Relaxed structures from a DFT study of Cd on Ag's site at the top of the slip by 1/6[11-2] on (111) in Ag (Fm-3m)

They can include metastable forms and reference structures, such as a clean host or a free molecule. Learned potentials proposed many of the starting structures, and made any amorphous part.

A guest at one site (Ag107Cd), relaxed in r2SCAN with the slip held:
108
Lattice="8.7081 -5.0276 0 0 10.0552 0 0.7547 0.4357 21.4072" pbc="T T T"
Ag 5.806 -1.676 1.14
Ag 8.708 -1.675 1.139
Ag 1.452 0.838 1.137
Ag 4.355 0.838 1.139
Ag 7.257 0.838 1.141
Ag 2.903 3.352 1.139
Ag 5.804 3.351 1.14
Ag 8.708 3.351 1.139
Ag 1.451 5.867 1.14
Ag 4.354 5.865 1.141
Ag 7.256 5.865 1.139
Ag 2.903 8.379 1.139
Ag 8.708 -3.352 3.506
Ag 4.357 -0.84 3.507
Ag 7.258 -0.838 3.51
Ag 2.903 1.676 3.506
Ag 5.804 1.674 3.51
Ag 8.707 1.677 3.509
Ag 1.451 4.193 3.507
Ag 4.352 4.189 3.51
Ag 7.254 4.188 3.506
Ag 2.903 6.705 3.51
Ag 5.806 6.702 3.509
Ag 1.451 9.217 3.506
Ag 7.257 -2.514 5.88
Ag 2.91 -0.004 5.87
Ag 5.809 -0.002 5.88
Ag 8.708 0.003 5.881
Ag 1.452 2.522 5.87
Ag 4.354 2.514 5.88
Ag 7.254 2.512 5.879
Ag 2.902 5.031 5.88
Ag 5.802 5.026 5.879
Ag 8.701 5.023 5.87
Ag 1.451 7.542 5.88
Ag 4.357 7.54 5.881
Ag 5.806 -1.676 8.257
Ag 8.704 -1.666 8.258
Cd 1.451 0.838 8.263
Ag 4.371 0.839 8.255
Ag 7.258 0.837 8.256
Ag 8.698 3.338 8.255
Ag 2.911 3.366 8.255
Ag 5.805 3.351 8.255
Ag 1.452 5.866 8.257
Ag 4.353 5.867 8.256
Ag 7.24 5.863 8.255
Ag 2.909 8.371 8.258
Ag 6.558 -2.915 10.7
Ag 2.211 -0.41 10.717
Ag 5.11 -0.403 10.701
Ag 8.01 -0.4 10.701
Ag 0.751 2.12 10.717
Ag 3.66 2.113 10.702
Ag 6.56 2.112 10.697
Ag 2.206 4.627 10.701
Ag 5.109 4.625 10.697
Ag 8.009 4.624 10.702
Ag 0.754 7.137 10.7
Ag 3.658 7.137 10.701
Ag 5.108 -2.077 13.072
Ag 8.008 -2.077 13.075
Ag 0.754 0.435 13.076
Ag 3.658 0.436 13.075
Ag 6.56 0.438 13.071
Ag 8.012 2.949 13.07
Ag 2.207 2.95 13.075
Ag 5.11 2.95 13.071
Ag 0.755 5.462 13.072
Ag 3.659 5.462 13.071
Ag 6.56 5.464 13.07
Ag 2.206 7.974 13.075
Ag 8.01 -3.754 15.442
Ag 3.657 -1.24 15.442
Ag 6.559 -1.239 15.441
Ag 2.206 1.274 15.444
Ag 5.109 1.274 15.441
Ag 8.012 1.274 15.439
Ag 0.754 3.787 15.442
Ag 3.658 3.788 15.441
Ag 6.561 3.788 15.44
Ag 2.206 6.3 15.441
Ag 5.109 6.302 15.439
Ag 0.754 8.814 15.442
Ag 6.56 -2.916 17.81
Ag 2.206 -0.403 17.81
Ag 5.109 -0.402 17.81
Ag 8.011 -0.402 17.809
Ag 0.754 2.112 17.81
Ag 3.658 2.112 17.81
Ag 6.561 2.112 17.809
Ag 2.206 4.626 17.81
Ag 5.109 4.626 17.809
Ag 8.011 4.625 17.81
Ag 0.755 7.139 17.81
Ag 3.658 7.139 17.809
Ag 5.109 -2.079 20.179
Ag 8.011 -2.078 20.178
Ag 0.754 0.435 20.178
Ag 3.658 0.435 20.178
Ag 6.561 0.436 20.179
Ag 5.109 2.95 20.178
Ag 8.011 2.949 20.179
Ag 2.206 2.95 20.178
Ag 0.754 5.464 20.179
Ag 3.658 5.464 20.179
Ag 6.56 5.463 20.179
Ag 2.206 7.977 20.178

A guest at one site (Ag107Cd), relaxed in r2SCAN with the slip held:
108
Lattice="8.7081 -5.0276 0 0 10.0552 0 0.7547 0.4357 21.4072" pbc="T T T"
Ag 5.806 -1.675 1.139
Ag 8.709 -1.677 1.138
Ag 1.448 0.836 1.135
Ag 4.354 0.838 1.134
Ag 7.26 0.836 1.135
Ag 2.903 3.352 1.134
Ag 5.806 3.352 1.134
Ag 8.707 3.35 1.139
Ag 1.453 5.865 1.139
Ag 4.354 5.869 1.135
Ag 7.255 5.865 1.139
Ag 2.902 8.381 1.138
Ag 8.705 -3.354 3.509
Ag 4.354 -0.838 3.509
Ag 7.26 -0.839 3.51
Ag 2.896 1.672 3.498
Ag 5.813 1.672 3.498
Ag 8.711 1.674 3.51
Ag 1.452 4.189 3.509
Ag 4.354 4.198 3.498
Ag 7.257 4.19 3.508
Ag 2.903 6.707 3.51
Ag 5.805 6.707 3.51
Ag 1.448 9.216 3.509
Ag 7.257 -2.514 5.885
Ag 2.896 -0.012 5.885
Ag 5.812 -0.012 5.885
Ag 8.708 0 5.885
Ag 1.438 2.514 5.885
Cd 4.355 2.514 5.887
Ag 7.271 2.514 5.885
Ag 2.896 5.039 5.885
Ag 5.812 5.04 5.885
Ag 8.708 5.028 5.884
Ag 1.451 7.541 5.885
Ag 4.354 7.541 5.885
Ag 5.805 -1.679 8.261
Ag 8.705 -1.674 8.26
Ag 1.451 0.838 8.261
Ag 4.353 0.829 8.274
Ag 7.256 0.839 8.262
Ag 2.894 3.355 8.274
Ag 5.814 3.357 8.273
Ag 8.712 3.354 8.26
Ag 1.449 5.867 8.261
Ag 4.354 5.865 8.262
Ag 7.26 5.868 8.26
Ag 2.903 8.376 8.26
Ag 6.561 -2.917 10.7
Ag 2.207 -0.402 10.699
Ag 5.11 -0.405 10.705
Ag 8.011 -0.402 10.701
Ag 0.755 2.112 10.699
Ag 3.658 2.112 10.706
Ag 6.56 2.11 10.705
Ag 2.204 4.628 10.705
Ag 5.108 4.626 10.705
Ag 8.011 4.625 10.7
Ag 0.754 7.14 10.7
Ag 3.657 7.139 10.701
Ag 5.109 -2.079 13.071
Ag 8.012 -2.078 13.069
Ag 0.755 0.436 13.068
Ag 3.657 0.435 13.071
Ag 6.561 0.435 13.072
Ag 2.205 2.95 13.071
Ag 5.109 2.95 13.073
Ag 8.012 2.95 13.071
Ag 0.754 5.464 13.071
Ag 3.657 5.464 13.072
Ag 6.56 5.464 13.071
Ag 2.206 7.977 13.069
Ag 8.012 -3.754 15.438
Ag 3.657 -1.241 15.438
Ag 6.56 -1.241 15.439
Ag 2.205 1.273 15.439
Ag 5.109 1.273 15.439
Ag 8.012 1.274 15.439
Ag 0.754 3.787 15.438
Ag 3.657 3.788 15.439
Ag 6.561 3.788 15.439
Ag 2.206 6.302 15.439
Ag 5.109 6.302 15.439
Ag 0.755 8.815 15.438
Ag 6.56 -2.916 17.808
Ag 2.206 -0.403 17.808
Ag 5.109 -0.402 17.807
Ag 8.012 -0.403 17.808
Ag 0.754 2.112 17.808
Ag 3.657 2.111 17.807
Ag 6.561 2.111 17.807
Ag 2.206 4.625 17.807
Ag 5.109 4.626 17.807
Ag 8.012 4.626 17.807
Ag 0.755 7.139 17.808
Ag 3.657 7.14 17.808
Ag 5.109 -2.077 20.176
Ag 8.011 -2.078 20.178
Ag 0.754 0.435 20.176
Ag 3.657 0.435 20.175
Ag 6.561 0.435 20.175
Ag 2.206 2.949 20.175
Ag 5.109 2.95 20.173
Ag 8.012 2.949 20.176
Ag 0.756 5.463 20.176
Ag 3.657 5.464 20.175
Ag 6.56 5.464 20.176
Ag 2.206 7.977 20.178

A guest at one site (Ag107Cd), relaxed in r2SCAN with the slip held:
108
Lattice="8.7081 -5.0276 0 0 10.0552 0 0.7547 0.4357 21.4072" pbc="T T T"
Ag 5.808 -1.677 1.139
Ag 8.708 -1.676 1.138
Ag 1.444 0.834 1.126
Ag 4.362 0.834 1.127
Ag 7.259 0.836 1.139
Ag 2.903 3.36 1.127
Ag 5.805 3.352 1.138
Ag 8.705 3.35 1.139
Ag 1.452 5.869 1.139
Ag 4.354 5.869 1.139
Ag 7.254 5.864 1.139
Ag 2.903 8.38 1.138
Ag 8.694 -3.352 3.514
Ag 4.361 -0.85 3.514
Ag 7.257 -0.838 3.514
Cd 2.903 1.676 3.514
Ag 5.819 1.676 3.514
Ag 8.708 1.676 3.514
Ag 1.445 4.201 3.514
Ag 4.361 4.201 3.514
Ag 7.257 4.19 3.514
Ag 2.903 6.703 3.514
Ag 5.805 6.703 3.514
Ag 1.444 9.206 3.514
Ag 7.254 -2.512 5.889
Ag 2.903 -0.009 5.901
Ag 5.805 0 5.89
Ag 8.705 0.001 5.889
Ag 1.444 2.518 5.901
Ag 4.361 2.518 5.902
Ag 7.259 2.516 5.889
Ag 2.903 5.027 5.89
Ag 5.808 5.029 5.889
Ag 8.708 5.028 5.89
Ag 1.452 7.538 5.889
Ag 4.354 7.538 5.889
Ag 5.804 -1.676 8.26
Ag 8.705 -1.675 8.264
Ag 1.451 0.838 8.265
Ag 4.354 0.838 8.265
Ag 7.256 0.839 8.261
Ag 2.903 3.352 8.265
Ag 5.809 3.354 8.264
Ag 8.71 3.352 8.26
Ag 1.451 5.864 8.26
Ag 4.355 5.864 8.261
Ag 7.257 5.867 8.26
Ag 2.902 8.376 8.264
Ag 6.56 -2.916 10.698
Ag 2.206 -0.403 10.7
Ag 5.109 -0.403 10.7
Ag 8.011 -0.401 10.699
Ag 0.754 2.112 10.7
Ag 3.658 2.112 10.702
Ag 6.56 2.111 10.7
Ag 2.206 4.626 10.7
Ag 5.109 4.626 10.7
Ag 8.012 4.625 10.698
Ag 0.755 7.139 10.698
Ag 3.658 7.138 10.699
Ag 5.109 -2.078 13.068
Ag 8.011 -2.078 13.068
Ag 0.754 0.435 13.068
Ag 3.658 0.435 13.069
Ag 6.56 0.436 13.068
Ag 5.109 2.95 13.068
Ag 8.012 2.949 13.068
Ag 2.206 2.95 13.069
Ag 0.755 5.464 13.068
Ag 3.658 5.464 13.068
Ag 6.56 5.464 13.068
Ag 2.206 7.977 13.068
Ag 8.011 -3.754 15.437
Ag 3.657 -1.24 15.436
Ag 6.56 -1.241 15.437
Ag 2.205 1.273 15.436
Ag 5.11 1.273 15.436
Ag 8.012 1.274 15.437
Ag 0.754 3.788 15.436
Ag 3.658 3.788 15.436
Ag 6.56 3.788 15.436
Ag 2.206 6.302 15.437
Ag 5.109 6.302 15.437
Ag 0.754 8.815 15.437
Ag 6.56 -2.916 17.807
Ag 2.206 -0.403 17.805
Ag 5.109 -0.403 17.805
Ag 8.012 -0.403 17.806
Ag 0.754 2.111 17.805
Ag 3.658 2.112 17.802
Ag 6.561 2.111 17.805
Ag 2.206 4.626 17.805
Ag 5.109 4.626 17.805
Ag 8.01 4.625 17.806
Ag 0.754 7.139 17.807
Ag 3.657 7.14 17.806
Ag 5.109 -2.077 20.175
Ag 8.012 -2.08 20.175
Ag 0.752 0.434 20.172
Ag 3.657 0.436 20.17
Ag 6.563 0.434 20.172
Ag 2.206 2.95 20.17
Ag 5.109 2.95 20.171
Ag 8.011 2.948 20.175
Ag 0.756 5.463 20.175
Ag 3.657 5.467 20.172
Ag 6.559 5.463 20.175
Ag 2.205 7.979 20.175

A guest at one site (Ag107Cd), relaxed in r2SCAN with the slip held:
108
Lattice="8.7081 -5.0276 0 0 10.0552 0 0.7547 0.4357 21.4072" pbc="T T T"
Ag 5.805 -1.676 1.143
Ag 8.701 -1.664 1.143
Cd 1.451 0.838 1.143
Ag 4.368 0.838 1.143
Ag 7.257 0.838 1.143
Ag 8.701 3.34 1.143
Ag 2.91 3.363 1.143
Ag 5.805 3.352 1.143
Ag 1.451 5.866 1.143
Ag 4.354 5.865 1.143
Ag 7.243 5.865 1.143
Ag 2.909 8.368 1.143
Ag 8.701 -3.348 3.531
Ag 4.354 -0.838 3.519
Ag 7.254 -0.836 3.518
Ag 2.91 1.68 3.531
Ag 5.808 1.678 3.518
Ag 8.709 1.673 3.518
Ag 1.451 4.189 3.519
Ag 4.357 4.191 3.518
Ag 7.257 4.19 3.52
Ag 2.903 6.7 3.518
Ag 5.803 6.705 3.518
Ag 1.451 9.209 3.531
Ag 7.254 -2.512 5.892
Ag 2.903 0 5.894
Ag 5.805 0.001 5.889
Ag 8.707 -0.001 5.889
Ag 1.451 2.514 5.894
Ag 4.357 2.516 5.893
Ag 7.258 2.514 5.889
Ag 2.904 5.026 5.889
Ag 5.806 5.029 5.889
Ag 8.708 5.027 5.894
Ag 1.451 7.538 5.892
Ag 4.353 7.541 5.889
Ag 5.804 -1.675 8.259
Ag 8.708 -1.675 8.26
Ag 1.451 0.838 8.263
Ag 4.355 0.838 8.26
Ag 7.257 0.838 8.258
Ag 2.903 3.352 8.26
Ag 5.807 3.352 8.259
Ag 8.708 3.351 8.26
Ag 1.451 5.864 8.259
Ag 4.354 5.866 8.258
Ag 7.256 5.866 8.26
Ag 2.903 8.379 8.26
Ag 6.56 -2.916 10.697
Ag 2.206 -0.403 10.698
Ag 5.109 -0.402 10.697
Ag 8.011 -0.402 10.696
Ag 0.754 2.112 10.698
Ag 3.658 2.112 10.697
Ag 6.56 2.111 10.696
Ag 2.206 4.626 10.697
Ag 5.109 4.626 10.696
Ag 8.011 4.625 10.697
Ag 0.755 7.139 10.697
Ag 3.658 7.139 10.696
Ag 5.109 -2.079 13.066
Ag 8.011 -2.078 13.066
Ag 0.754 0.435 13.065
Ag 3.658 0.435 13.065
Ag 6.561 0.436 13.066
Ag 5.109 2.95 13.066
Ag 8.011 2.949 13.066
Ag 2.206 2.95 13.065
Ag 0.754 5.464 13.066
Ag 3.658 5.464 13.066
Ag 6.559 5.463 13.066
Ag 2.206 7.977 13.066
Ag 8.011 -3.754 15.433
Ag 3.658 -1.241 15.434
Ag 6.561 -1.241 15.435
Ag 2.206 1.274 15.431
Ag 5.109 1.273 15.434
Ag 8.011 1.274 15.436
Ag 0.755 3.788 15.434
Ag 3.657 3.788 15.434
Ag 6.559 3.787 15.435
Ag 2.206 6.302 15.435
Ag 5.109 6.301 15.436
Ag 0.754 8.815 15.433
Ag 6.561 -2.918 17.804
Ag 2.206 -0.402 17.8
Ag 5.112 -0.404 17.801
Ag 8.013 -0.402 17.805
Ag 0.755 2.112 17.8
Ag 3.658 2.112 17.8
Ag 6.559 2.11 17.805
Ag 2.206 4.629 17.801
Ag 5.107 4.625 17.805
Ag 8.008 4.624 17.801
Ag 0.754 7.141 17.804
Ag 3.658 7.14 17.805
Ag 5.112 -2.08 20.175
Ag 8.012 -2.078 20.174
Ag 0.747 0.432 20.163
Ag 3.665 0.431 20.163
Ag 6.563 0.434 20.175
Ag 5.109 2.949 20.174
Ag 8.008 2.948 20.175
Ag 2.206 2.958 20.163
Ag 0.755 5.467 20.175
Ag 3.657 5.467 20.175
Ag 6.557 5.461 20.175
Ag 2.206 7.977 20.174

A guest at one site (Ag107Cd), relaxed in r2SCAN with the slip held:
108
Lattice="8.7081 -5.0276 0 0 10.0552 0 0.7547 0.4357 21.4072" pbc="T T T"
Ag 5.802 -1.674 1.147
Ag 8.708 -1.676 1.148
Ag 4.357 0.84 1.147
Ag 7.257 0.835 1.147
Ag 2.906 3.353 1.147
Ag 5.805 3.352 1.148
Ag 1.451 5.862 1.147
Ag 4.351 5.868 1.147
Ag 2.902 8.38 1.148
Ag 1.459 0.842 1.16
Ag 8.708 3.343 1.16
Ag 7.249 5.87 1.16
Ag 8.708 -3.352 3.523
Ag 4.353 -0.836 3.519
Ag 7.256 -0.839 3.518
Ag 2.906 1.678 3.522
Ag 5.807 1.676 3.518
Ag 8.708 1.672 3.522
Ag 1.452 4.188 3.519
Ag 4.355 4.191 3.518
Ag 7.256 4.19 3.523
Ag 2.901 6.704 3.518
Ag 5.802 6.705 3.522
Ag 1.451 9.217 3.523
Ag 7.256 -2.513 5.889
Ag 2.903 0 5.889
Ag 5.806 0 5.886
Ag 8.708 -0.001 5.888
Ag 1.452 2.514 5.889
Ag 4.355 2.514 5.888
Ag 7.257 2.513 5.889
Ag 2.903 5.028 5.886
Ag 5.805 5.028 5.889
Ag 8.708 5.027 5.892
Ag 1.451 7.541 5.889
Ag 4.353 7.542 5.888
Ag 5.805 -1.675 8.257
Ag 8.708 -1.676 8.257
Ag 1.452 0.838 8.258
Ag 4.355 0.838 8.257
Ag 7.256 0.838 8.257
Ag 2.903 3.352 8.257
Ag 5.805 3.352 8.258
Ag 8.708 3.351 8.258
Ag 1.452 5.865 8.257
Ag 4.354 5.866 8.257
Ag 7.256 5.866 8.258
Ag 2.903 8.379 8.257
Ag 6.56 -2.916 10.695
Ag 2.207 -0.403 10.694
Ag 5.109 -0.402 10.695
Ag 8.011 -0.402 10.695
Ag 0.755 2.113 10.694
Ag 3.657 2.112 10.694
Ag 6.56 2.111 10.695
Ag 2.206 4.626 10.695
Ag 5.108 4.625 10.695
Ag 8.011 4.625 10.694
Ag 0.755 7.139 10.695
Ag 3.658 7.139 10.695
Ag 5.11 -2.079 13.064
Ag 8.011 -2.077 13.063
Ag 0.755 0.436 13.06
Ag 3.658 0.435 13.063
Ag 6.56 0.436 13.065
Ag 5.108 2.949 13.064
Ag 8.011 2.949 13.063
Ag 2.206 2.95 13.063
Ag 0.755 5.465 13.064
Ag 3.657 5.463 13.065
Ag 6.56 5.463 13.063
Ag 2.207 7.977 13.063
Ag 8.011 -3.754 15.428
Ag 3.66 -1.242 15.43
Ag 6.561 -1.24 15.434
Ag 2.206 1.274 15.429
Ag 5.108 1.272 15.433
Ag 8.011 1.275 15.433
Ag 0.755 3.791 15.43
Ag 3.656 3.787 15.433
Ag 6.557 3.786 15.43
Ag 2.207 6.302 15.434
Ag 5.11 6.3 15.433
Ag 0.755 8.815 15.428
Ag 6.56 -2.916 17.803
Ag 2.214 -0.406 17.792
Ag 5.111 -0.404 17.805
Ag 8.012 -0.399 17.805
Ag 0.755 2.12 17.792
Ag 3.657 2.112 17.803
Ag 6.557 2.11 17.804
Ag 2.206 4.629 17.805
Ag 5.106 4.623 17.804
Ag 8.004 4.621 17.792
Ag 0.755 7.14 17.803
Ag 3.66 7.138 17.805
Ag 5.109 -2.078 20.18
Ag 8.005 -2.066 20.18
Cd 0.755 0.436 20.18
Ag 3.671 0.436 20.179
Ag 6.56 0.436 20.18
Ag 5.109 2.95 20.18
Ag 8.005 2.938 20.18
Ag 2.213 2.961 20.179
Ag 0.755 5.463 20.18
Ag 3.657 5.463 20.18
Ag 6.547 5.463 20.18
Ag 2.213 7.965 20.18
